Y2Co3RuSi2Ge2 (Pmm2)

This crystal was modelled from La2Co3RuGe4 (P-4m2; itself a constructed crystal) by replacing La by Y, then making a 1 + 1 superlattice of Ge and Si (100) planes.

Method
Our DFT code relaxed the cell in PBEsol, with our DFT code's soft PAW datasets, plane waves to 420 eV, Gaussian smearing of 0.1 eV. That geometry also served for MGGAC (VASP). A copy was also relaxed with the machine-learned potential PET-OMat-S.

Computing times, on virtual CPUs of a shared AMD EPYC server
Method | k-points | One run
PBEsol (our DFT code) | 8×8×3 | 2.3 min on 1 CPU
MGGAC (VASP) | 8×8×3 | not given
r2SCAN (our DFT code) | 8×8×3 | 89 s on 2 CPUs
PET-OMat-S | n/a | under 1 s on 1 CPU
One run is the wall time to compute the 10-atom cell from scratch, at fixed geometry with those k-points, plus any analysis of its bands, orbitals and charges, which differs between methods.

MGGAC is a meta-GGA whose exchange comes from a model hole and depends on the kinetic energy density alone. The density of states is a broadened average over interpolated bands, and can be 20% or more from the value at the Fermi level itself. The spins were started parallel, and another order may lie lower.

Structure
The crystal is orthorhombic (Pmm2). Its primitive cell in extended XYZ format, in Å:
10
Lattice="-3.9407 0 0 0 0 -3.9565 0 -9.81 0" pbc="T T T"
Co 0 -9.747 0
Co -1.97 -9.737 -1.978
Co -1.97 -4.985 -1.978
Si -1.97 -6.15 0
Si -1.97 -8.635 0
Ge 0 -3.685 -1.978
Ge 0 -1.138 -1.978
Ru 0 -4.972 0
Y -1.97 -2.409 0
Y 0 -7.402 -1.978

Stability
At 0 K, PET-OMat-S finds no imaginary vibration in a supercell of 40 atoms.

Properties
Property | PBEsol | PET-OMat-S | MGGAC
Formation energy (eV/atom) | −0.785 | −0.722 | n/a
Spin moment per atom (μB) | 0.03 | n/a | 0.07
Volume per atom (Å³) | 15.30 | 15.84 | n/a
Bulk modulus (GPa) | n/a | 134 | n/a
Density of states within 0.4 eV of E_F (states/eV per atom) | 0.63 | n/a | 0.52

It has no band gap in PBEsol. With 10×10×4 k-points in place of 8×8×3, PBEsol gives a spin moment per atom of 0.00 μB. The hybrid HSE06 in our DFT code has no result, as its electronic state failed the program's own checks.